Relaxed structures: Pnma Ni2Si(001) on Fm-3m Rh(100)

3 cells of Ni2Si(001) on 8 of Rh(100), with [010] along [001]; the film is strained by +3.0% and +2.6% in the plane and −1.8% along its normal. The learned potential PET-MAD placed the film on the substrate, for up to three pairs of terminations. DFT then relaxed up to 6 Å on each side of the interface, with the rest of the substrate held and the rest of the film rigid, and the same atoms of each slab alone.

The interface (48 Ni, 56 Rh and 24 Si atoms), relaxed in r2SCAN+rVV10:
128
Lattice="2.6831 2.6831 0 -10.7325 10.7325 0 0 0 40.32" pbc="T T F"
Rh -2.678 2.68 7.365
Rh 0.005 2.68 7.365
Rh -5.361 5.363 7.365
Rh -2.678 5.363 7.365
Rh -8.044 8.046 7.365
Rh -5.361 8.046 7.365
Rh -10.727 10.729 7.365
Rh -8.044 10.729 7.365
Rh -1.34 1.339 9.174
Rh -4.023 4.023 9.174
Rh -1.34 4.022 9.174
Rh -6.706 6.706 9.174
Rh -4.023 6.706 9.174
Rh -9.389 9.389 9.174
Rh -6.706 9.389 9.174
Rh -9.389 12.072 9.174
Rh 0.001 0 11.067
Rh -2.683 2.683 11.067
Rh 0.001 2.683 11.067
Rh -5.366 5.366 11.067
Rh -2.683 5.366 11.067
Rh -8.049 8.049 11.067
Rh -5.366 8.049 11.067
Rh -8.049 10.732 11.067
Rh -1.342 1.342 12.961
Rh 1.342 1.342 12.961
Rh -4.025 4.025 12.961
Rh -1.342 4.025 12.961
Rh -6.708 6.708 12.961
Rh -4.025 6.708 12.961
Rh -9.391 9.391 12.961
Rh -6.708 9.391 12.961
Rh 0.011 2.671 14.849
Rh -2.698 5.38 14.84
Rh 0.004 5.362 14.833
Rh -5.367 10.733 14.838
Rh -0.007 0.006 14.882
Rh -5.361 8.044 14.852
Rh -2.679 8.044 14.868
Rh -8.058 10.741 14.857
Rh -1.342 4.024 16.657
Rh -1.336 6.701 16.737
Rh -6.709 9.39 16.681
Rh -4.018 9.383 16.74
Rh 1.337 1.345 16.758
Rh 1.341 4.024 16.767
Rh -4.022 6.704 16.754
Rh -6.728 12.093 16.756
Rh -0.056 2.737 18.535
Rh -2.629 5.311 18.486
Rh -5.385 8.067 18.508
Rh -8.036 10.717 18.504
Rh -0.008 5.373 18.647
Rh -5.373 10.737 18.665
Rh -2.668 8.032 18.941
Rh 2.682 2.681 19.255
Si -6.685 9.364 20.143
Si 0.723 1.956 20.433
Ni -1.375 4.054 20.443
Si -3.405 6.083 20.402
Ni -4.958 7.634 20.799
Ni -8.414 11.092 20.802
Ni 1.253 4.109 21.206
Ni -5.896 11.258 21.323
Si -0.377 5.739 21.598
Ni -2.482 7.842 21.564
Si -4.108 9.468 21.767
Si -7.57 12.931 21.757
Ni -2.614 5.292 22.372
Ni -6.28 8.958 22.439
Ni 0.963 1.715 22.583
Ni -0.842 3.519 22.907
Ni -4.422 7.098 23.154
Ni -8.018 10.694 23.168
Si 1.352 4.008 23.56
Si -5.778 11.138 23.632
Si -2.14 7.499 23.721
Ni -0.519 5.879 23.922
Ni -4.165 9.524 24.009
Ni -7.767 13.127 24.016
Ni 0.359 2.318 24.854
Ni -3.077 5.753 24.866
Ni -6.719 9.396 24.87
Si -1.472 4.149 25.131
Si -5.13 7.807 25.214
Si -8.749 11.426 25.218
Ni 0.712 4.65 25.817
Ni -2.866 8.227 25.817
Ni -6.443 11.805 25.817
Ni 2.5 2.859 26.444
Ni -1.077 6.436 26.444
Ni -4.655 10.014 26.444
Si 0.261 2.409 27.081
Si -3.316 5.987 27.081
Si -6.894 9.564 27.081
Ni -1.36 4.051 27.433
Ni -4.938 7.628 27.433
Ni -8.515 11.205 27.433
Ni 1.177 4.181 28.253
Ni -2.401 7.759 28.253
Ni -5.978 11.336 28.253
Si -3.119 3.122 28.587
Si -6.696 6.7 28.587
Si -10.274 10.277 28.587
Ni 0.87 1.81 29.248
Ni -2.708 5.387 29.248
Ni -6.285 8.964 29.248
Ni -0.914 3.595 29.891
Ni -4.492 7.173 29.891
Ni -8.069 10.75 29.891
Si 1.357 4.007 30.489
Si -2.22 7.584 30.489
Si -5.798 11.162 30.489
Ni -0.627 5.991 30.767
Ni -4.204 9.568 30.767
Ni -7.782 13.146 30.767
Ni 0.38 2.297 31.729
Ni -3.198 5.874 31.729
Ni -6.775 9.452 31.729
Si -1.588 4.264 32.228
Si -5.165 7.842 32.228
Si -8.743 11.419 32.228
Ni 0.667 4.691 32.488
Ni -2.911 8.268 32.488
Ni -6.488 11.846 32.488
Ni 2.441 2.918 32.97
Ni -1.137 6.495 32.97
Ni -4.714 10.073 32.97

The strained slab of Pnma Ni2Si(001) alone (48 Ni and 24 Si atoms), relaxed in r2SCAN+rVV10:
72
Lattice="2.6831 2.6831 0 -10.7325 10.7325 0 0 0 25.92" pbc="T T F"
Si -3.285 5.955 6.643
Si -6.634 9.304 6.616
Si 0.022 2.647 6.771
Ni -1.585 4.254 6.917
Ni -4.947 7.617 6.986
Ni -8.253 10.923 7.045
Ni 0.906 4.446 7.712
Ni -2.472 7.825 7.749
Ni -5.843 11.196 7.705
Si -0.702 6.054 7.926
Si -4.098 9.451 7.989
Si -7.485 12.838 8.015
Ni 0.959 1.711 8.565
Ni -2.714 5.383 8.817
Ni -6.225 8.895 8.829
Ni -0.874 3.542 9.296
Ni -4.446 7.115 9.394
Ni -8.006 10.675 9.441
Si 1.356 3.995 9.898
Si -2.186 7.538 9.99
Si -5.756 11.108 9.982
Ni -0.542 5.893 10.243
Ni -4.133 9.485 10.286
Ni -7.762 13.114 10.266
Ni 0.419 2.249 11.104
Ni -3.126 5.795 11.19
Ni -6.715 9.384 11.192
Si -1.51 4.179 11.465
Si -5.113 7.782 11.499
Si -8.719 11.388 11.507
Ni 0.723 4.63 12.119
Ni -2.855 8.208 12.119
Ni -6.432 11.786 12.119
Ni 2.511 2.839 12.746
Ni -1.066 6.417 12.746
Ni -4.644 9.994 12.746
Si 0.272 2.39 13.383
Si -3.305 5.968 13.383
Si -6.883 9.545 13.383
Ni -1.349 4.031 13.735
Ni -4.927 7.609 13.735
Ni -8.504 11.186 13.735
Ni 1.188 4.162 14.555
Ni -2.389 7.74 14.555
Ni -5.967 11.317 14.555
Si -0.425 5.786 14.889
Si -4.002 9.364 14.889
Si -7.579 12.941 14.889
Ni 0.881 1.79 15.55
Ni -2.697 5.368 15.55
Ni -6.274 8.945 15.55
Ni -0.903 3.576 16.193
Ni -4.481 7.154 16.193
Ni -8.058 10.731 16.193
Si 1.368 3.987 16.791
Si -2.209 7.565 16.791
Si -5.787 11.142 16.791
Ni -0.616 5.971 17.069
Ni -4.193 9.549 17.069
Ni -7.771 13.127 17.069
Ni 0.391 2.278 18.031
Ni -3.187 5.855 18.031
Ni -6.764 9.433 18.031
Si -1.577 4.245 18.53
Si -5.154 7.823 18.53
Si -8.732 11.4 18.53
Ni 0.678 4.672 18.79
Ni -2.9 8.249 18.79
Ni -6.477 11.826 18.79
Ni 2.452 2.899 19.272
Ni -1.126 6.476 19.272
Ni -4.703 10.054 19.272

The interface (48 Ni, 56 Rh and 24 Si atoms), relaxed in r2SCAN+rVV10:
128
Lattice="2.6831 2.6831 0 -10.7325 10.7325 0 0 0 40.32" pbc="T T F"
Rh -2.678 2.68 7.431
Rh 0.005 2.68 7.431
Rh -5.361 5.363 7.431
Rh -2.678 5.363 7.431
Rh -8.044 8.046 7.431
Rh -5.361 8.046 7.431
Rh -10.727 10.729 7.431
Rh -8.044 10.729 7.431
Rh -1.34 1.339 9.239
Rh -4.023 4.023 9.239
Rh -1.34 4.022 9.239
Rh -6.706 6.706 9.239
Rh -4.023 6.706 9.239
Rh -9.389 9.389 9.239
Rh -6.706 9.389 9.239
Rh -9.389 12.072 9.239
Rh 0.001 0 11.132
Rh -2.683 2.683 11.132
Rh 0.001 2.683 11.132
Rh -5.366 5.366 11.132
Rh -2.683 5.366 11.132
Rh -8.049 8.049 11.132
Rh -5.366 8.049 11.132
Rh -8.049 10.732 11.132
Rh -1.342 1.342 13.027
Rh 1.342 1.342 13.027
Rh -4.025 4.025 13.027
Rh -1.342 4.025 13.027
Rh -6.708 6.708 13.027
Rh -4.025 6.708 13.027
Rh -9.391 9.391 13.027
Rh -6.708 9.391 13.027
Rh -2.691 2.691 14.916
Rh 0.003 2.679 14.898
Rh -2.704 5.387 14.933
Rh -8.044 8.043 14.913
Rh -5.365 8.047 14.933
Rh -10.725 10.724 14.905
Rh -8.048 10.731 14.911
Rh -5.385 5.384 14.959
Rh -1.343 4.025 16.734
Rh 1.374 3.992 16.758
Rh -1.373 6.739 16.817
Rh -6.723 9.406 16.767
Rh -9.371 12.054 16.762
Rh -6.712 12.077 16.808
Rh -4.056 6.738 16.865
Rh -4.045 9.411 16.868
Rh 0.043 5.322 18.564
Rh 0.035 2.647 18.655
Rh -2.676 5.358 18.653
Rh -5.45 8.133 18.67
Rh -8.002 10.684 18.748
Rh -5.436 10.802 18.682
Rh -7.956 13.322 18.747
Rh -2.732 8.098 19.04
Ni 1.404 3.96 20.139
Si -1.395 4.076 20.286
Ni -1.142 6.507 20.269
Si -9.254 11.935 20.305
Ni -4.325 9.69 20.522
Si -4.712 7.393 20.678
Ni -6.877 9.558 20.749
Ni -3.199 5.88 21.168
Ni -6.934 12.298 21.182
Ni 0.035 2.647 21.379
Ni 0.216 5.147 21.826
Ni -2.957 8.321 21.906
Si -5.411 10.774 22.119
Si 1.914 3.45 22.337
Si -1.443 6.806 22.397
Ni -5.573 8.253 22.682
Ni -9.139 11.82 22.693
Ni -1.941 4.621 22.988
Ni -7.347 10.027 23.381
Ni -3.764 6.444 23.546
Ni -0.203 2.881 23.673
Si -6.923 12.285 23.777
Si -3.401 8.762 24.049
Si 0.235 5.126 24.115
Ni -4.999 10.363 24.361
Ni 2.274 3.088 24.482
Ni -1.357 6.72 24.549
Ni -8.602 11.28 25.221
Ni -5.101 7.779 25.26
Ni -1.497 4.174 25.356
Si 0.469 2.21 25.631
Si -3.108 5.788 25.631
Si -6.686 9.365 25.631
Ni 0.915 4.442 26.266
Ni -2.663 8.019 26.266
Ni -6.24 11.597 26.266
Ni -0.875 6.234 26.897
Ni -4.453 9.811 26.897
Ni -8.03 13.388 26.897
Si -1.321 4.002 27.534
Si -4.898 7.58 27.534
Si -8.476 11.157 27.534
Ni 0.302 2.36 27.883
Ni -3.275 5.937 27.883
Ni -6.853 9.515 27.883
Ni 0.442 4.916 28.697
Ni -3.136 8.493 28.697
Ni -6.713 12.071 28.697
Si 2.052 3.299 29.091
Si -1.525 6.876 29.091
Si -5.103 10.454 29.091
Ni -1.954 4.624 29.691
Ni -5.531 8.202 29.691
Ni -9.109 11.779 29.691
Ni -0.162 2.83 30.277
Ni -3.74 6.407 30.277
Ni -7.317 9.985 30.277
Si 0.241 5.114 30.916
Si -3.336 8.692 30.916
Si -6.914 12.269 30.916
Ni 2.265 3.091 31.364
Ni -1.313 6.669 31.364
Ni -4.89 10.246 31.364
Ni -1.504 4.177 32.13
Ni -5.081 7.754 32.13
Ni -8.659 11.332 32.13
Si 0.409 2.265 32.497
Si -3.169 5.842 32.497
Si -6.746 9.42 32.497
Ni 0.913 4.444 32.899
Ni -2.664 8.021 32.899
Ni -6.242 11.598 32.899

The strained slab of Pnma Ni2Si(001) alone (48 Ni and 24 Si atoms), relaxed in r2SCAN+rVV10:
72
Lattice="2.6831 2.6831 0 -10.7325 10.7325 0 0 0 25.92" pbc="T T F"
Ni 2.55 2.808 6.6
Ni -0.882 6.24 6.578
Ni -4.434 9.793 6.999
Si -1.427 4.101 7.081
Si -4.847 7.522 7.149
Si -8.721 11.395 7.091
Ni 0.205 2.469 7.511
Ni -3.229 5.903 7.489
Ni -7.064 9.738 7.537
Ni -6.872 12.229 8.234
Ni 0.412 4.945 8.272
Ni -3.006 8.363 8.289
Si -1.445 6.802 8.642
Si 1.994 3.362 8.674
Si -5.331 10.688 8.747
Ni -5.602 8.274 9.22
Ni -1.963 4.637 9.369
Ni -9.178 11.852 9.379
Ni -3.779 6.455 9.917
Ni -0.216 2.891 9.951
Ni -7.391 10.064 9.983
Si 0.211 5.145 10.541
Si -3.359 8.716 10.495
Si -6.966 12.322 10.534
Ni 2.166 3.192 10.909
Ni -1.407 6.765 10.896
Ni -4.958 10.315 10.906
Ni -5.098 7.771 11.72
Ni -1.526 4.199 11.765
Ni -8.682 11.354 11.769
Si 0.43 2.244 12.077
Si -3.147 5.821 12.077
Si -6.725 9.399 12.077
Ni 0.876 4.475 12.712
Ni -2.702 8.053 12.712
Ni -6.279 11.63 12.712
Ni 2.663 2.69 13.344
Ni -0.914 6.267 13.344
Ni -4.492 9.845 13.344
Si -1.36 4.036 13.98
Si -4.938 7.613 13.98
Si -8.515 11.191 13.98
Ni 0.263 2.393 14.329
Ni -3.314 5.971 14.329
Ni -6.892 9.548 14.329
Ni 0.403 4.95 15.143
Ni -3.175 8.527 15.143
Ni -6.752 12.105 15.143
Si 2.013 3.332 15.537
Si -1.565 6.91 15.537
Si -5.142 10.487 15.537
Ni -1.993 4.658 16.137
Ni -5.57 8.235 16.137
Ni -9.148 11.813 16.137
Ni -0.201 2.863 16.723
Ni -3.779 6.441 16.723
Ni -7.356 10.018 16.723
Si 0.202 5.148 17.362
Si -3.376 8.726 17.362
Si -6.953 12.303 17.362
Ni 2.226 3.125 17.811
Ni -1.352 6.702 17.811
Ni -4.929 10.28 17.811
Ni -1.543 4.21 18.576
Ni -5.12 7.788 18.576
Ni -8.698 11.366 18.576
Si 0.37 2.298 18.943
Si -3.208 5.876 18.943
Si -6.785 9.453 18.943
Ni 0.874 4.477 19.346
Ni -2.703 8.055 19.346
Ni -6.281 11.632 19.346

The interface (48 Ni, 56 Rh and 24 Si atoms), relaxed in r2SCAN+rVV10:
128
Lattice="2.6831 2.6831 0 -10.7325 10.7325 0 0 0 40.32" pbc="T T F"
Rh -2.678 2.68 7.39
Rh 0.005 2.68 7.39
Rh -5.361 5.363 7.39
Rh -2.678 5.363 7.39
Rh -8.044 8.046 7.39
Rh -5.361 8.046 7.39
Rh -10.727 10.729 7.39
Rh -8.044 10.729 7.39
Rh -1.34 1.339 9.198
Rh -4.023 4.023 9.198
Rh -1.34 4.022 9.198
Rh -6.706 6.706 9.198
Rh -4.023 6.706 9.198
Rh -9.389 9.389 9.198
Rh -6.706 9.389 9.198
Rh -9.389 12.072 9.198
Rh 0.001 0 11.092
Rh -2.683 2.683 11.092
Rh 0.001 2.683 11.092
Rh -5.366 5.366 11.092
Rh -2.683 5.366 11.092
Rh -8.049 8.049 11.092
Rh -5.366 8.049 11.092
Rh -8.049 10.732 11.092
Rh -1.342 1.342 12.986
Rh 1.342 1.342 12.986
Rh -4.025 4.025 12.986
Rh -1.342 4.025 12.986
Rh -6.708 6.708 12.986
Rh -4.025 6.708 12.986
Rh -9.391 9.391 12.986
Rh -6.708 9.391 12.986
Rh -0.003 0.004 14.872
Rh -2.674 2.674 14.878
Rh 0.003 2.681 14.878
Rh -5.371 5.372 14.865
Rh -2.68 5.364 14.868
Rh -8.049 8.05 14.886
Rh -5.369 8.053 14.896
Rh -8.044 10.728 14.882
Rh -4.014 4.015 16.707
Rh -1.34 1.342 16.767
Rh 1.339 1.346 16.783
Rh -1.346 4.031 16.774
Rh -6.697 6.697 16.757
Rh -4.029 6.713 16.759
Rh -9.405 9.406 16.751
Rh -6.691 9.375 16.796
Rh -5.334 5.335 18.463
Rh -0.002 0.004 18.568
Rh -2.719 2.72 18.601
Rh -8.043 8.044 18.562
Rh -0.017 2.704 18.696
Rh -8.031 10.716 18.654
Rh -2.683 5.369 18.778
Rh -5.363 8.05 19.176
Ni -1.6 1.606 20.346
Si -3.947 3.952 20.271
Ni -9.249 9.252 20.35
Ni -5.732 5.739 20.643
Si -7.28 7.285 20.564
Si -0.021 0.03 20.817
Ni -1.428 4.12 21.218
Ni -6.85 9.538 21.186
Ni -3.276 5.965 21.321
Ni 0.386 2.305 21.401
Ni -5.063 7.753 21.926
Ni -8.633 11.323 21.958
Si -2.067 2.076 22.431
Si -9.013 9.021 22.513
Ni -3.727 3.735 22.637
Si -5.408 5.416 22.708
Ni -7.418 7.426 22.826
Ni -0.431 0.439 22.938
Ni -0.267 2.959 23.653
Ni -3.66 6.351 23.73
Ni -7.293 9.984 23.683
Si -2.045 4.737 23.884
Si -5.7 8.392 24.03
Si -9.36 12.053 24.038
Ni -9.74 9.752 24.613
Ni -2.578 2.588 24.653
Ni -6.154 6.165 24.705
Ni -4.344 4.352 25.23
Ni -0.8 0.806 25.34
Ni -7.942 7.949 25.281
Si -0.344 3.03 25.912
Si -3.922 6.607 25.912
Si -7.5 10.185 25.912
Ni -1.966 4.671 26.264
Ni -5.544 8.248 26.264
Ni -9.121 11.826 26.264
Ni -2.114 2.132 27.097
Ni -5.692 5.71 27.097
Ni -9.269 9.287 27.097
Si -0.16 0.196 27.447
Si -3.737 3.774 27.447
Si -7.314 7.351 27.447
Ni 0.286 2.428 28.082
Ni -3.292 6.005 28.082
Ni -6.869 9.583 28.082
Ni -1.504 4.218 28.674
Ni -5.082 7.795 28.674
Ni -8.659 11.373 28.674
Si -1.97 2.004 29.374
Si -5.548 5.582 29.374
Si -9.125 9.159 29.374
Ni -0.318 0.353 29.68
Ni -3.895 3.93 29.68
Ni -7.473 7.508 29.68
Ni -0.197 2.913 30.49
Ni -3.775 6.491 30.49
Ni -7.352 10.068 30.49
Si -2.113 4.832 30.815
Si -5.69 8.41 30.815
Si -9.268 11.988 30.815
Ni -2.559 2.593 31.656
Ni -6.136 6.17 31.656
Ni -9.714 9.748 31.656
Ni -0.815 0.849 32.064
Ni -4.393 4.426 32.064
Ni -7.97 8.004 32.064
Si -0.352 3.071 32.745
Si -3.929 6.649 32.745
Si -7.506 10.226 32.745
Ni -2.034 4.752 32.95
Ni -5.612 8.33 32.95
Ni -9.189 11.907 32.95

The strained slab of Pnma Ni2Si(001) alone (48 Ni and 24 Si atoms), relaxed in r2SCAN+rVV10:
72
Lattice="2.6831 2.6831 0 -10.7325 10.7325 0 0 0 25.6" pbc="T T F"
Ni -2.102 2.12 6.519
Ni -5.679 5.698 6.519
Ni -9.257 9.275 6.519
Si -0.185 0.203 6.752
Si -3.762 3.781 6.752
Si -7.34 7.358 6.752
Ni 0.274 2.428 7.386
Ni -3.304 6.005 7.386
Ni -6.881 9.583 7.386
Ni -1.559 4.26 7.832
Ni -5.136 7.838 7.832
Ni -8.714 11.415 7.832
Si -1.97 1.988 8.653
Si -5.548 5.566 8.653
Si -9.125 9.143 8.653
Ni -0.324 0.342 9.001
Ni -3.901 3.92 9.001
Ni -7.479 7.497 9.001
Ni -0.187 2.888 9.786
Ni -3.764 6.465 9.786
Ni -7.342 10.043 9.786
Si -2.124 4.827 10.117
Si -5.702 8.404 10.117
Si -9.279 11.982 10.117
Ni -2.589 2.611 10.782
Ni -6.167 6.188 10.782
Ni -9.744 9.766 10.782
Ni -0.806 0.823 11.419
Ni -4.384 4.4 11.419
Ni -7.961 7.978 11.419
Si -0.352 3.047 12.034
Si -3.93 6.625 12.034
Si -7.507 10.202 12.034
Ni -1.974 4.688 12.386
Ni -5.551 8.266 12.386
Ni -9.129 11.843 12.386
Ni -2.122 2.15 13.219
Ni -5.7 5.727 13.219
Ni -9.277 9.305 13.219
Si -0.167 0.214 13.569
Si -3.745 3.791 13.569
Si -7.322 7.369 13.569
Ni 0.278 2.445 14.204
Ni -3.3 6.023 14.204
Ni -6.877 9.6 14.204
Ni -1.512 4.235 14.796
Ni -5.09 7.813 14.796
Ni -8.667 11.39 14.796
Si -1.978 2.022 15.496
Si -5.556 5.599 15.496
Si -9.133 9.177 15.496
Ni -0.325 0.37 15.802
Ni -3.903 3.947 15.802
Ni -7.48 7.525 15.802
Ni -0.205 2.931 16.612
Ni -3.783 6.508 16.612
Ni -7.36 10.086 16.612
Si -2.121 4.85 16.937
Si -5.698 8.427 16.937
Si -9.276 12.005 16.937
Ni -2.567 2.61 17.778
Ni -6.144 6.188 17.778
Ni -9.722 9.765 17.778
Ni -0.823 0.866 18.185
Ni -4.401 4.444 18.185
Ni -7.978 8.021 18.185
Si -0.359 3.088 18.867
Si -3.937 6.666 18.867
Si -7.514 10.243 18.867
Ni -2.042 4.77 19.072
Ni -5.62 8.347 19.072
Ni -9.197 11.925 19.072
